Relaxed point defects in BiInS3 (P21/m)

Each is one defect in a periodic cell, named by the atoms that it adds and removes. Nearby atoms may have rearranged, and its site needn't be the most stable one. Unless it was free, the lattice is the bulk crystal's, which may come from another functional.

Cl in place of one S atom (Bi10ClIn10S29, charge +1), relaxed in r2SCAN+rVV10:
50
Lattice="-6.5329 7.7746 0.0755 6.8868 0 -9.8574 -6.1791 -3.8873 -9.7064" pbc="T T T"
S -3.104 0.971 -18.069
Bi 1.263 -2.935 -16.166
Bi -5.249 0.968 -16.084
S -1.15 -2.937 -14.819
S -1.156 0.962 -14.772
S 2.174 -0.981 -14.556
S -4.351 -0.969 -14.476
S -4.333 2.919 -14.485
Bi -0.229 -1.001 -13.223
Bi -0.188 2.833 -13.124
Bi -6.736 2.931 -13.135
S 4.122 -0.986 -11.256
S 0.834 1.058 -11.314
S 0.896 4.852 -11.265
S -5.685 -2.999 -11.238
S -2.391 -0.945 -11.216
S -5.639 0.96 -11.16
S -8.907 2.917 -11.15
S -2.397 2.952 -11.184
S -5.641 4.873 -11.139
In 5.181 0.967 -9.899
In -7.866 0.972 -9.77
In -1.354 0.995 -9.815
In -7.877 4.87 -9.766
In -1.285 4.869 -9.84
In 2.027 -1.016 -9.716
In -4.492 -0.935 -9.659
In -4.529 2.899 -9.654
In 2.028 2.924 -9.745
In -11.039 2.899 -9.607
S -0.194 -0.951 -8.364
S 3.034 0.956 -8.375
S -6.719 -0.991 -8.299
S -6.74 2.923 -8.257
S -0.197 2.932 -8.345
S -0.199 6.8 -8.347
S -3.472 0.982 -8.245
S -3.488 4.833 -8.2
S -10.024 4.861 -8.245
Bi 0.891 0.979 -6.374
Bi -5.523 4.838 -6.376
Bi -5.653 0.943 -6.3
S -1.501 0.991 -4.998
Cl -8.109 4.86 -5.025
S -1.489 4.883 -5.023
S -4.727 2.915 -4.707
S -4.734 6.798 -4.693
Bi -0.581 2.965 -3.425
Bi -7.067 6.908 -3.282
S -2.737 2.908 -1.441

Cl in place of one S atom (Bi10ClIn10S29, charge -1), loosely relaxed in r2SCAN+rVV10:
50
Lattice="-6.5329 7.7746 0.0755 6.8868 0 -9.8574 -6.1791 -3.8873 -9.7064" pbc="T T T"
S -3.09 0.95 -18.063
Bi -5.261 0.945 -16.07
Bi -4.929 4.883 -15.909
S -0.966 -2.879 -14.906
S -1.102 1.141 -14.879
S -4.355 -1.017 -14.478
S 2.07 -0.79 -14.351
S -4.327 2.817 -14.355
Bi 0.022 3.122 -13.371
Bi -0.337 -0.834 -13.247
Bi -6.767 2.956 -13.148
S -5.729 -3.037 -11.262
S -2.428 -0.981 -11.221
S 4.158 -0.958 -11.246
S 0.885 0.907 -11.192
S -5.656 0.956 -11.193
S -8.905 2.87 -11.171
S -2.336 2.916 -11.224
S 0.881 4.825 -11.185
S -5.664 4.856 -11.193
In 5.227 0.942 -9.846
In -1.326 0.963 -9.838
In -7.853 4.839 -9.794
In -1.348 4.855 -9.782
In -4.518 -0.983 -9.724
In 1.995 -0.983 -9.707
In -7.837 0.964 -9.736
In -4.456 2.934 -9.708
In 2.017 2.882 -9.716
In -11.054 2.862 -9.647
S -10.005 4.804 -8.366
S -6.656 -1.013 -8.259
S -0.229 -0.998 -8.319
S -3.456 0.952 -8.305
S 3.08 0.965 -8.313
S -6.689 2.894 -8.289
S -0.174 2.904 -8.275
S -3.45 4.865 -8.278
S -0.123 6.833 -8.278
Bi 0.899 0.91 -6.384
Bi -5.6 0.955 -6.345
Bi -5.724 4.728 -6.084
Cl -8.878 5.3 -5.304
S -1.493 0.985 -5.026
S -1.484 4.848 -5.032
S -4.486 2.829 -4.715
S -4.805 6.767 -4.618
Bi -0.575 2.919 -3.402
Bi -7.275 6.73 -3.416
S -2.72 2.892 -1.385

Cl in place of one S atom (Bi10ClIn10S29, charge +1), relaxed in HSE06:
50
Lattice="-6.5329 7.7746 0.0755 6.8868 0 -9.8574 -6.1791 -3.8873 -9.7064" pbc="T T T"
S -3.109 0.968 -18.078
Bi 1.242 -2.937 -16.172
Bi -5.276 0.962 -16.089
S -1.123 -2.931 -14.785
S -1.132 0.946 -14.749
S 2.143 -0.975 -14.588
S -4.376 -0.97 -14.505
S -4.364 2.917 -14.515
Bi -0.204 -0.995 -13.209
Bi -0.171 2.818 -13.115
Bi -6.715 2.931 -13.13
S 0.837 1.069 -11.311
S 0.896 4.853 -11.261
S -5.687 -3.016 -11.235
S 4.128 -0.991 -11.231
S -2.385 -0.945 -11.189
S -5.641 0.959 -11.151
S -2.391 2.952 -11.156
S -8.893 2.918 -11.128
S -5.64 4.867 -11.132
In 5.179 0.965 -9.899
In -7.866 0.969 -9.77
In -1.351 0.997 -9.813
In -7.873 4.871 -9.765
In -1.278 4.867 -9.837
In 2.029 -1.026 -9.712
In -4.488 -0.92 -9.651
In -4.534 2.898 -9.654
In 2.026 2.934 -9.746
In -11.032 2.891 -9.605
S -0.188 -0.941 -8.378
S 3.015 0.959 -8.404
S -0.19 6.802 -8.358
S -6.717 -0.991 -8.313
S -3.475 0.994 -8.258
S -6.738 2.927 -8.269
S -0.194 2.931 -8.349
S -10.036 4.866 -8.272
S -3.499 4.825 -8.208
Bi 0.864 0.976 -6.378
Bi -5.544 4.834 -6.394
Bi -5.679 0.948 -6.31
S -1.475 1.003 -4.973
Cl -8.08 4.854 -5.01
S -1.468 4.883 -4.994
S -4.755 2.913 -4.736
S -4.76 6.798 -4.721
Bi -0.516 -0.855 -3.357
Bi -0.554 2.969 -3.419
S -2.729 2.906 -1.42

Cl in place of one S atom (Bi10ClIn10S29, charge -1), loosely relaxed in HSE06:
50
Lattice="-6.5329 7.7746 0.0755 6.8868 0 -9.8574 -6.1791 -3.8873 -9.7064" pbc="T T T"
S -3.095 0.944 -18.074
Bi -5.289 0.94 -16.084
Bi -4.964 4.874 -15.918
S -0.944 -2.888 -14.885
S -1.074 1.137 -14.861
S -4.378 -1.011 -14.509
S 2.068 -0.802 -14.382
S -4.34 2.822 -14.383
Bi 0.056 3.129 -13.395
Bi -0.309 -0.829 -13.245
Bi -6.739 2.956 -13.133
S -5.732 -3.061 -11.264
S -2.433 -0.988 -11.206
S 4.155 -0.958 -11.23
S 0.886 0.906 -11.186
S -5.653 0.953 -11.172
S -2.323 2.902 -11.191
S -5.669 4.847 -11.18
S 0.877 4.818 -11.184
S -8.892 2.874 -11.149
In -1.326 0.946 -9.837
In 5.224 0.938 -9.849
In -7.853 4.843 -9.79
In -1.356 4.853 -9.788
In -4.51 -0.974 -9.71
In 1.984 -0.979 -9.704
In -7.839 0.965 -9.734
In -4.448 2.941 -9.698
In 2.024 2.881 -9.718
In -11.05 2.853 -9.643
S -10.006 4.805 -8.376
S -6.656 -1.015 -8.267
S -0.232 -0.998 -8.313
S -3.46 0.96 -8.314
S 3.073 0.964 -8.326
S -6.682 2.888 -8.297
S -0.171 2.906 -8.293
S -3.456 4.877 -8.298
S -0.125 6.836 -8.29
Bi 0.867 0.908 -6.394
Bi -5.621 0.951 -6.355
Bi -5.76 4.712 -6.078
Cl -8.868 5.351 -5.277
S -1.482 1.006 -5.003
S -1.456 4.842 -5.004
S -4.495 2.829 -4.755
S -4.85 6.751 -4.647
Bi -0.537 2.925 -3.394
Bi -7.269 6.775 -3.401
S -2.703 2.891 -1.37
